Relaxed structures from a DFT study of an O vacancy near the interface of amorphous HfO2 on amorphous InGaZnO4

They can include metastable forms and reference structures, such as a clean host or a free molecule. Learned potentials proposed many of the starting structures, and made any amorphous part.

A periodic cell (Ga20Hf40In20O159Zn20), relaxed in r2SCAN:
259
Lattice="11 0 0 0 11 0 0 0 26.3517" pbc="T T T"
O 7.898 1.069 0.054
O 6.041 8.402 0.101
In 1.698 9.33 0.252
O 4.365 5.699 0.405
O 5.185 0.1 0.472
O 3.422 8.281 0.641
Ga 0.845 4.317 0.72
In 9.581 2.102 0.926
O 10.364 5.585 0.854
Zn 5.221 2.04 0.996
O 0.169 7.963 1.147
O 7.613 9.793 1.526
Zn 6.918 7.433 1.565
O 7.154 5.392 1.656
In 4.862 9.568 1.814
In 1.886 1.049 1.923
In 9.669 9.533 1.886
O 0.738 10.288 1.894
O 0.693 2.8 1.969
O 1.807 5.34 2.009
Zn 7.248 0.603 2.085
In 3.6 6.601 2.128
O 3.647 2.187 2.22
Ga 8.975 5.482 2.177
O 8.721 7.424 2.292
O 6.586 2.424 2.366
Ga 0.629 6.768 2.498
O 9.207 3.649 2.622
O 9.231 0.847 2.685
O 5.3 7.735 2.77
O 3.223 10.472 2.816
Zn 6.178 4.217 2.94
Zn 3.019 3.821 2.961
O 1.994 7.818 3.111
O 5.847 10.85 3.431
O 4.52 4.996 3.512
O 10.413 5.911 3.622
Ga 1.693 9.615 3.574
Zn 4.259 0.964 3.717
Zn 8.157 2.42 3.845
In 0.077 3.833 3.785
O 10.2 9.256 3.966
O 1.206 0.569 4.136
O 7.518 5.907 4.506
In 8.963 7.554 4.484
In 10.171 0.315 4.627
O 1.975 3.939 4.586
In 5.629 7.048 4.721
Ga 6.775 10.312 4.906
O 6.758 3.188 5.02
O 7.127 8.553 5.006
O 10.169 2.545 5.137
O 3.539 6.804 5.122
O 8.154 0.576 5.28
O 3.723 1.722 5.409
O 2.077 9.42 5.427
In 3.447 4.818 5.735
Ga 7.158 4.741 5.891
In 2.036 0.581 6.112
Zn 5.419 2.116 6.079
Ga 2.956 8.049 6.296
O 5.935 0.054 6.395
O 5.527 5.495 6.389
O 9.8 7.484 6.402
Zn 0.285 8.709 6.616
O 10.989 10.639 6.603
O 4.71 8.462 6.838
Ga 10.642 3.047 6.862
Ga 7.724 0.975 7.105
O 0.085 4.785 7.071
O 8.274 4.865 7.344
Ga 9.732 6.029 7.488
O 1.677 7.602 7.529
O 1.004 1.93 7.59
Ga 4.845 10.128 7.588
O 9.214 2.184 7.748
O 6.472 2.267 7.701
O 3.013 4.614 7.747
Zn 5.587 6.941 7.735
O 3.093 10.707 7.757
O 8.478 10.634 8.119
Zn 1.435 5.779 8.346
In 10.418 0.469 8.439
O 7.233 7.26 8.676
In 7.822 3.522 8.922
Zn 2.077 2.376 9.13
O 10.455 6.358 9.149
O 5.785 10.448 9.111
Ga 4.104 4.642 9.323
O 4.533 6.502 9.307
In 7.649 9.165 9.258
Ga 2.262 10.053 9.332
Zn 5.54 1.458 9.437
O 3.982 2.765 9.562
O 3.651 8.993 10.008
O 6.123 4.513 10.054
O 7.237 2.001 10.237
O 2.435 5.481 10.238
O 2.302 0.618 10.306
O 10.158 0.844 10.428
Ga 0.215 9.21 10.508
O 9.025 4.005 10.62
In 6.377 6.606 10.565
Ga 3.188 7.246 10.614
O 9.375 8.993 10.568
Ga 9.728 5.752 10.693
O 1.31 2.869 10.9
Ga 4.989 9.913 11.048
O 6.555 8.791 11.082
O 1.46 7.916 11.195
In 8.314 0.691 11.333
O 5.195 0.742 11.351
Zn 0.779 0.918 11.553
In 3.52 1.904 11.589
O 8.264 6.461 11.573
Zn 6.83 3.411 11.679
Ga 1.706 4.468 11.71
O 4.602 6.794 11.938
O 10.994 5.279 11.959
O 3.499 3.937 12.215
O 0.353 9.965 12.365
In 9.862 3.308 12.466
In 8.611 8.418 12.501
O 4.303 9.496 12.746
O 7.93 2.181 12.878
Ga 4.503 5.251 12.908
Ga 1.125 8.321 13.028
O 8.21 10.505 12.981
O 10.773 1.594 13.173
O 6.229 4.555 13.17
O 2.628 1.047 13.273
Zn 5.527 8.254 13.435
O 2.048 6.649 13.502
O 10.437 7.569 13.46
O 1.145 3.919 13.611
Zn 7.781 5.822 13.751
O 7.238 7.641 13.817
Zn 10.232 10.752 13.793
O 9.378 4.633 14.027
Zn 3.337 10.36 14.118
Hf 0.223 5.755 14.165
Hf 1.442 2.123 14.478
Hf 7.425 0.992 14.607
O 4.29 5.512 14.748
O 1.905 8.879 14.707
O 5.654 2.26 15.051
Hf 3.027 7.119 15.286
O 4.73 8.229 15.284
O 8.971 10.896 15.34
O 0.656 0.302 15.441
Hf 5.708 4.236 15.4
O 8.412 2.372 15.708
O 7.355 5.241 15.732
O 6.1 10.838 15.705
O 2.882 2.626 15.84
O 0.086 2.789 15.929
O 1.659 5.651 15.862
O 10.203 6.026 15.949
O 3.348 10.765 16.021
Hf 9.211 4.265 16.22
Hf 9.998 1.143 16.534
Hf 4.539 1.274 16.517
Hf 5.861 9.039 16.745
Hf 1.325 9.759 16.686
O 7.534 8.044 16.902
O 2.42 7.877 17.124
O 10.831 8.274 17.114
O 5.383 4.255 17.325
Hf 1.783 3.369 17.483
Hf 0.619 6.431 17.465
O 10.904 4.34 17.66
O 10.517 10.617 17.785
O 5.101 7.399 17.871
O 5.872 1.468 18.028
O 8.32 4.591 17.978
Hf 6.765 6.099 18.111
Hf 9.055 8.747 18.113
O 9.346 1.971 18.273
O 3.486 2.277 18.252
O 2.271 10.285 18.322
O 5.119 9.917 18.495
O 7.978 10.398 18.521
O 2.133 5.149 18.567
O 1.045 2.008 18.676
Hf 3.559 8.502 18.989
Hf 5.234 3.214 19.147
O 8.134 7.177 19.175
Hf 9.845 3.754 19.301
O 10.598 6.136 19.316
Hf 9.691 0.406 19.617
Hf 6.325 0.248 19.726
Hf 2.569 0.849 19.672
O 5.855 5.287 19.671
O 1.67 7.771 19.664
O 9.992 8.966 19.944
O 6.857 2.501 20.162
O 4.572 1.27 20.362
Hf 1.39 5.763 20.378
O 8.654 4.763 20.536
O 0.535 0.162 20.595
O 4.275 7.592 20.629
O 3.007 9.921 20.593
O 9.719 2.177 20.736
O 0.429 4.036 20.735
O 4.17 3.829 20.775
O 8.12 0.154 20.893
Hf 9.259 6.675 20.9
Hf 0.804 9.121 21.018
O 2.279 1.993 21.383
O 5.989 9.922 21.427
Hf 4.68 5.722 21.564
Hf 7.537 3.547 21.733
O 0.161 7.027 21.74
O 7.913 7.825 21.844
Hf 0.387 2.23 21.872
O 2.557 5.944 21.981
Hf 4.187 9.232 22.238
Hf 4.131 2.333 22.312
O 6.513 5.212 22.267
Hf 7.904 9.773 22.375
O 2.08 8.695 22.591
O 10.074 9.546 22.558
O 4.037 0.231 22.833
O 6.169 2.425 22.877
O 8.951 5.632 22.853
O 5.08 7.391 23.07
O 8.75 2.867 23.211
O 4.147 4.284 23.193
O 0.607 0.804 23.449
Hf 1.525 6.97 23.442
O 0.422 3.389 23.52
Hf 7.25 6.727 23.555
O 8.516 0.119 23.999
O 7.244 8.772 24.101
O 3.255 2.122 24.294
Hf 9.694 4.41 24.322
Hf 10.397 10.403 24.363
O 3.971 9.273 24.488
O 6.121 0.313 24.573
Hf 7.345 1.979 24.551
O 0.09 6.019 24.584
O 2.943 6.338 24.689
Hf 4.126 0.244 24.867
O 5.886 5.85 24.866
O 0.613 8.624 24.889
Hf 1.195 2.049 25.002
Hf 3.969 4.338 25.157
O 8.479 6.393 25.247
Hf 4.574 7.423 25.281
O 8.193 3.641 25.52
O 5.536 3.077 25.734
Hf 7.271 10.024 25.787
O 10.811 0.768 25.926
O 10.709 3.312 25.916
Hf 10.149 7.268 25.857
O 9.295 9.253 25.9
O 2.231 3.684 26.008
O 2.387 0.386 26.128
Zn 6.784 4.78 26.225

A periodic cell (Ga20Hf40In20O159Zn20, charge +1, net moment 1 μB), relaxed in r2SCAN:
259
Lattice="11 0 0 0 11 0 0 0 26.3517" pbc="T T T"
O 7.885 1.038 0.069
O 6.037 8.391 0.115
In 1.707 9.312 0.243
O 4.364 5.687 0.436
O 5.183 0.083 0.482
Ga 0.852 4.313 0.723
O 3.419 8.259 0.664
In 9.554 2.113 0.908
O 10.374 5.579 0.877
Zn 5.205 2.019 1.009
O 0.183 7.951 1.145
O 7.614 9.765 1.546
Zn 6.934 7.438 1.573
O 7.158 5.389 1.67
In 4.846 9.547 1.818
In 1.878 1.027 1.912
In 9.675 9.532 1.878
O 0.729 10.277 1.879
O 0.717 2.8 1.982
O 1.817 5.327 2.015
Zn 7.239 0.582 2.067
O 3.643 2.146 2.239
Ga 8.977 5.468 2.192
In 3.602 6.587 2.168
O 8.742 7.414 2.291
O 6.592 2.409 2.363
Ga 0.624 6.745 2.488
O 9.207 3.632 2.629
O 9.234 0.843 2.678
O 5.317 7.714 2.783
O 3.2 10.434 2.824
Zn 2.956 3.781 2.922
Zn 6.165 4.2 2.904
O 1.976 7.793 3.134
O 5.829 10.837 3.414
O 4.501 4.901 3.51
O 10.42 5.893 3.634
Ga 1.643 9.594 3.56
Zn 4.214 0.914 3.738
Zn 8.121 2.406 3.816
In 0.077 3.811 3.781
O 10.251 9.25 3.969
O 1.204 0.555 4.143
O 7.565 5.906 4.513
In 9.011 7.544 4.471
In 10.172 0.335 4.612
O 1.967 3.94 4.603
In 5.704 7.075 4.734
Ga 6.787 10.311 4.866
O 6.763 3.176 5.04
O 3.61 6.773 5.049
O 7.191 8.568 5.009
O 8.148 0.591 5.244
O 10.193 2.585 5.192
O 2.049 9.379 5.42
O 3.707 1.645 5.454
In 3.57 4.761 5.615
Ga 7.216 4.729 5.888
In 2.015 0.519 6.14
Zn 5.415 2.1 6.067
Ga 2.969 7.995 6.211
O 5.916 0.036 6.348
O 5.586 5.486 6.372
O 9.85 7.428 6.395
Zn 0.316 8.693 6.549
O 10.973 10.623 6.581
O 4.72 8.417 6.793
Ga 10.668 3.025 6.92
Ga 7.712 0.956 7.063
O 0.095 4.73 7.441
O 8.323 4.844 7.359
O 1.696 7.456 7.415
Ga 9.754 6.024 7.524
Ga 4.822 10.101 7.52
O 1.009 1.872 7.585
O 9.218 2.128 7.739
O 6.473 2.236 7.701
O 3.203 4.457 7.657
Zn 5.565 6.908 7.718
O 3.026 10.493 7.804
O 8.422 10.593 8.063
Zn 1.706 5.654 8.228
In 10.365 0.382 8.443
O 7.158 7.265 8.71
In 7.867 3.414 8.91
Zn 2.067 2.252 9.11
Ga 4.39 4.405 9.144
O 5.738 10.425 9.053
In 7.498 9.202 9.239
O 4.52 6.303 9.252
O 10.169 6.679 9.254
Zn 5.558 1.35 9.452
O 3.994 2.606 9.501
Ga 2.471 9.831 9.498
Ga 10.704 8.47 9.649
O 6.179 4.422 9.958
O 3.902 8.846 10.123
O 2.167 5.662 10.209
O 1.418 8.47 10.247
O 2.164 0.436 10.274
O 7.239 1.912 10.276
O 10.15 0.938 10.402
O 9.081 3.966 10.543
Ga 3.283 7.116 10.493
In 6.37 6.561 10.566
O 9.231 9.125 10.552
Ga 9.656 5.702 10.745
O 1.424 2.79 10.885
O 6.589 8.804 11.159
Ga 5.033 9.859 11.258
In 8.371 0.594 11.356
O 5.103 0.697 11.367
Zn 0.7 0.651 11.565
In 3.412 1.866 11.555
Ga 1.71 4.453 11.614
O 8.212 6.427 11.606
Zn 6.749 3.255 11.701
O 10.978 5.224 11.92
O 4.63 6.753 11.874
O 3.553 3.982 11.982
In 9.831 3.242 12.429
In 8.553 8.443 12.514
O 0.311 10 12.58
O 7.954 2.138 12.882
Ga 4.511 5.219 12.855
O 4.304 9.442 12.905
O 6.212 4.492 13.11
O 8.172 10.499 13.059
O 10.826 1.61 13.166
Ga 0.971 8.458 13.204
O 2.674 1.056 13.321
O 1.981 6.864 13.354
O 10.363 7.52 13.373
O 1.283 3.979 13.558
Zn 5.552 8.228 13.594
Zn 7.774 5.761 13.699
O 7.25 7.589 13.851
Zn 10.243 10.804 13.94
O 9.416 4.604 13.98
Hf 0.228 5.739 14.101
Zn 3.347 10.41 14.213
Hf 1.463 2.176 14.466
Hf 7.439 0.996 14.656
O 4.258 5.56 14.664
O 1.859 8.932 14.823
O 5.679 2.289 15.081
Hf 2.998 7.194 15.263
Hf 5.652 4.266 15.41
O 4.729 8.232 15.399
O 8.987 10.918 15.425
O 0.697 0.362 15.524
O 7.346 5.19 15.641
O 8.456 2.384 15.72
O 6.107 10.854 15.74
O 2.909 2.672 15.846
O 1.652 5.727 15.763
O 0.109 2.844 15.897
O 10.211 6.034 15.889
O 3.367 10.789 16.102
Hf 9.197 4.294 16.192
Hf 10.036 1.198 16.586
Hf 4.55 1.309 16.552
Hf 5.872 9.08 16.836
Hf 1.297 9.781 16.76
O 7.529 8.051 16.94
O 2.414 7.865 17.145
O 10.814 8.278 17.134
O 5.376 4.297 17.338
Hf 0.609 6.431 17.432
Hf 1.781 3.366 17.49
O 10.895 4.356 17.646
O 10.497 10.627 17.824
O 8.31 4.648 17.95
O 5.111 7.438 17.953
O 5.873 1.493 18.058
Hf 9.051 8.768 18.149
Hf 6.753 6.135 18.176
O 9.333 1.998 18.304
O 3.482 2.3 18.277
O 2.267 10.274 18.38
O 2.117 5.17 18.534
O 1.033 1.972 18.626
O 5.106 9.949 18.562
O 7.951 10.406 18.556
Hf 3.55 8.513 19.033
Hf 5.23 3.237 19.172
O 8.122 7.209 19.221
Hf 9.829 3.794 19.301
O 10.59 6.156 19.307
Hf 9.675 0.43 19.653
Hf 2.567 0.855 19.701
O 5.838 5.306 19.709
O 1.669 7.791 19.7
Hf 6.319 0.269 19.774
O 9.988 8.98 19.974
O 6.849 2.52 20.19
O 4.564 1.285 20.389
Hf 1.386 5.784 20.367
O 8.626 4.788 20.524
O 0.519 0.191 20.619
O 2.995 9.941 20.639
O 0.429 4.044 20.707
O 4.263 7.607 20.676
O 9.697 2.218 20.758
O 4.159 3.838 20.794
O 8.118 0.171 20.933
Hf 9.261 6.684 20.92
Hf 0.796 9.141 21.055
O 2.269 2.011 21.394
O 5.99 9.929 21.463
Hf 4.67 5.724 21.598
Hf 7.555 3.553 21.76
O 0.159 7.021 21.751
Hf 0.377 2.25 21.883
O 7.916 7.819 21.875
O 2.545 5.932 21.985
Hf 4.129 2.339 22.331
O 6.507 5.205 22.29
Hf 4.18 9.23 22.27
Hf 7.898 9.77 22.4
O 2.077 8.685 22.617
O 10.082 9.546 22.573
O 4.029 0.233 22.852
O 6.17 2.428 22.892
O 8.945 5.602 22.857
O 5.082 7.383 23.103
O 4.146 4.286 23.213
O 8.743 2.864 23.254
O 0.599 0.813 23.455
O 0.42 3.403 23.529
Hf 1.524 6.953 23.451
Hf 7.246 6.713 23.573
O 8.514 0.108 24.017
O 7.251 8.756 24.124
O 3.257 2.123 24.31
Hf 9.686 4.409 24.353
Hf 10.397 10.406 24.378
O 3.963 9.267 24.514
O 6.12 0.296 24.579
Hf 7.332 1.968 24.571
O 0.088 6.014 24.6
O 2.941 6.325 24.706
Hf 4.125 0.24 24.88
O 5.885 5.834 24.892
O 0.604 8.619 24.895
Hf 1.196 2.05 25.006
Hf 3.976 4.329 25.178
O 8.488 6.35 25.257
Hf 4.569 7.407 25.304
O 8.213 3.6 25.586
O 5.542 3.058 25.749
Hf 7.265 10.008 25.798
O 10.805 0.776 25.935
O 10.723 3.313 25.926
Hf 10.148 7.266 25.868
O 9.293 9.244 25.916
O 2.242 3.672 26.027
O 2.381 0.376 26.132
Zn 6.797 4.766 26.238

A periodic cell (Ga20Hf40In20O159Zn20, charge +1, net moment 1 μB), relaxed in r2SCAN:
259
Lattice="11 0 0 0 11 0 0 0 26.3517" pbc="T T T"
O 7.925 1.076 0.056
O 6.063 8.427 0.103
In 1.714 9.36 0.243
O 4.381 5.726 0.421
O 5.204 0.118 0.492
Ga 0.853 4.349 0.721
O 3.433 8.306 0.66
In 9.598 2.12 0.926
O 10.379 5.614 0.854
Zn 5.228 2.058 1.006
O 0.197 7.982 1.151
O 7.645 9.803 1.537
Zn 6.948 7.481 1.579
O 7.177 5.431 1.657
In 4.86 9.586 1.829
In 1.902 1.061 1.931
In 9.695 9.542 1.898
O 0.752 10.307 1.897
O 0.723 2.827 1.975
O 1.825 5.369 2.01
Zn 7.261 0.614 2.077
In 3.615 6.624 2.143
O 3.66 2.197 2.232
Ga 8.997 5.512 2.181
O 8.747 7.448 2.319
O 6.603 2.435 2.381
Ga 0.649 6.794 2.512
O 9.227 3.676 2.612
O 9.245 0.885 2.703
O 5.319 7.746 2.787
Zn 2.979 3.835 2.919
Zn 6.192 4.235 2.884
O 3.227 10.479 2.852
O 2.012 7.83 3.154
O 5.859 10.864 3.433
O 4.539 4.953 3.51
O 10.438 5.933 3.639
Ga 1.678 9.628 3.593
Zn 4.261 0.978 3.73
Zn 8.172 2.451 3.824
In 0.081 3.843 3.786
O 10.267 9.261 3.98
O 1.224 0.593 4.142
O 7.576 5.91 4.546
In 9.02 7.558 4.515
In 10.19 0.345 4.631
O 1.972 3.958 4.59
In 5.682 7.035 4.726
Ga 6.812 10.302 4.877
O 7.17 8.55 5.021
O 6.839 3.173 5.079
O 3.591 6.731 5.133
O 10.156 2.628 5.192
O 8.181 0.559 5.279
O 3.742 1.764 5.427
O 2.068 9.412 5.472
In 3.595 4.69 5.641
Ga 7.238 4.739 5.931
Zn 5.479 2.104 6.033
In 2.022 0.611 6.123
Ga 2.957 7.99 6.251
O 5.979 0.037 6.386
O 5.575 5.447 6.402
O 9.841 7.504 6.465
Zn 0.316 8.78 6.606
O 10.967 10.71 6.579
O 4.705 8.438 6.823
Ga 10.578 3.083 6.93
Ga 7.777 0.942 7.088
O 0.027 4.786 7.444
O 8.305 4.865 7.435
O 1.692 7.51 7.5
Ga 4.877 10.107 7.526
O 0.974 1.957 7.606
Ga 9.695 6.115 7.62
O 6.482 2.204 7.724
O 3.105 4.333 7.697
Zn 5.59 6.917 7.718
O 9.176 2.172 7.795
O 3.177 10.82 7.77
Zn 1.651 5.673 8.149
O 8.477 10.636 8.187
In 10.432 0.464 8.511
O 7.214 7.231 8.696
Zn 2.2 2.737 8.817
In 7.751 3.419 8.979
Zn 5.431 1.35 9.229
O 4.486 6.36 9.215
O 0.749 9.883 9.226
O 5.727 10.399 9.152
Ga 4.274 4.524 9.28
O 10.284 6.718 9.341
In 7.617 9.143 9.275
Ga 2.562 10.098 9.379
O 4.027 2.667 9.561
O 3.649 8.703 9.894
O 6.121 4.483 10.039
O 2.326 5.3 10.101
Ga 10.979 8.405 10.097
O 6.86 1.871 10.44
O 10.047 1.09 10.471
Ga 3.097 7.026 10.521
O 3.549 0.125 10.601
O 8.952 3.955 10.607
In 6.326 6.594 10.591
O 9.329 9.066 10.609
O 1.53 2.524 10.805
Ga 9.64 5.68 10.762
Ga 4.863 9.694 10.974
O 1.415 7.851 11.107
O 6.502 8.736 11.062
In 8.252 0.625 11.335
Zn 0.594 0.791 11.618
In 3.475 1.934 11.576
Ga 1.672 4.272 11.618
O 8.215 6.439 11.632
Zn 6.655 3.368 11.757
O 4.493 6.782 11.834
O 10.994 5.103 11.875
O 3.539 3.976 12.083
In 9.707 3.24 12.507
In 8.668 8.431 12.541
O 0.4 10.051 12.525
O 4.67 9.861 12.818
O 7.85 2.156 12.901
Ga 4.422 5.325 12.919
Ga 1.122 8.375 12.963
O 8.148 10.497 13.034
O 10.768 1.645 13.247
O 6.158 4.604 13.152
O 2.702 1.101 13.3
O 10.485 7.508 13.349
O 2.085 6.729 13.465
O 1.278 3.917 13.561
Zn 7.761 5.831 13.737
Zn 5.75 8.614 13.714
O 7.324 7.682 13.873
Zn 10.264 10.753 13.907
O 9.42 4.653 13.999
Hf 0.315 5.733 14.123
Zn 3.358 10.4 14.138
Hf 1.47 2.14 14.507
Hf 7.42 0.983 14.654
O 4.289 5.576 14.748
O 1.974 8.939 14.668
O 5.651 2.281 15.082
Hf 3.086 7.224 15.283
Hf 5.679 4.261 15.413
O 4.796 8.329 15.406
O 8.972 10.903 15.386
O 0.659 0.346 15.492
O 8.449 2.388 15.705
O 7.373 5.187 15.654
O 6.081 10.85 15.727
O 1.704 5.722 15.816
O 2.904 2.679 15.867
O 0.114 2.845 15.93
O 10.259 6.027 15.894
O 3.284 10.835 16.045
Hf 9.228 4.304 16.189
Hf 10 1.194 16.554
Hf 4.536 1.282 16.552
Hf 1.341 9.784 16.691
O 7.58 7.846 16.904
Hf 6.035 9.12 16.962
O 2.444 7.913 17.127
O 10.844 8.29 17.081
O 5.412 4.344 17.348
Hf 0.64 6.45 17.429
Hf 1.785 3.377 17.509
O 10.91 4.367 17.678
O 10.405 10.619 17.782
O 5.906 1.54 18.032
O 8.337 4.628 17.956
O 5.174 7.516 17.989
Hf 6.8 6.125 18.136
Hf 9.05 8.708 18.107
O 9.317 1.956 18.303
O 3.492 2.303 18.28
O 7.597 10.117 18.278
O 2.183 10.304 18.365
O 4.96 10.066 18.506
O 2.144 5.177 18.552
O 1.017 1.985 18.663
Hf 3.559 8.548 19.014
Hf 5.256 3.268 19.17
O 8.155 7.194 19.243
Hf 9.836 3.74 19.293
O 10.614 6.22 19.304
Hf 9.854 0.411 19.65
Hf 6.317 0.284 19.689
Hf 2.604 0.862 19.701
O 5.861 5.329 19.709
O 1.693 7.805 19.685
O 10.021 9.11 19.901
O 6.872 2.549 20.194
O 4.597 1.306 20.38
Hf 1.396 5.8 20.36
O 8.666 4.762 20.524
O 3.024 9.957 20.616
O 8.162 0.08 20.699
O 0.619 0.205 20.651
O 0.422 4.078 20.714
O 4.287 7.645 20.666
O 9.771 2.173 20.758
O 4.185 3.865 20.791
Hf 9.278 6.654 20.925
Hf 0.834 9.142 21.039
O 2.307 2.051 21.379
O 6.019 9.977 21.441
Hf 4.688 5.762 21.573
O 0.17 7.071 21.741
Hf 7.539 3.603 21.767
Hf 0.424 2.292 21.896
O 7.966 7.854 21.86
O 2.559 5.963 21.974
Hf 4.153 2.37 22.327
O 6.52 5.263 22.285
Hf 4.213 9.264 22.26
Hf 7.93 9.807 22.334
O 10.113 9.603 22.532
O 2.11 8.714 22.605
O 4.052 0.266 22.849
O 8.952 5.631 22.849
O 6.188 2.46 22.901
O 5.104 7.433 23.095
O 8.771 2.901 23.222
O 4.165 4.319 23.206
Hf 1.547 6.986 23.444
O 0.632 0.851 23.459
O 0.45 3.443 23.538
Hf 7.263 6.772 23.569
O 8.535 0.164 23.957
O 7.275 8.822 24.082
O 3.277 2.159 24.31
Hf 9.708 4.439 24.341
Hf 10.409 10.443 24.354
O 3.985 9.306 24.51
O 6.141 0.342 24.592
Hf 7.37 2 24.559
O 0.103 6.051 24.583
O 2.959 6.363 24.697
Hf 4.147 0.277 24.88
O 5.905 5.885 24.882
O 0.626 8.658 24.885
Hf 1.218 2.078 25.018
Hf 3.986 4.362 25.169
O 8.504 6.421 25.241
Hf 4.585 7.448 25.298
O 8.213 3.659 25.54
O 5.552 3.106 25.756
Hf 7.287 10.041 25.787
O 10.829 0.79 25.928
O 10.726 3.333 25.924
Hf 10.171 7.305 25.855
O 9.31 9.283 25.889
O 2.248 3.716 26.022
O 2.406 0.418 26.14
Zn 6.803 4.806 26.228
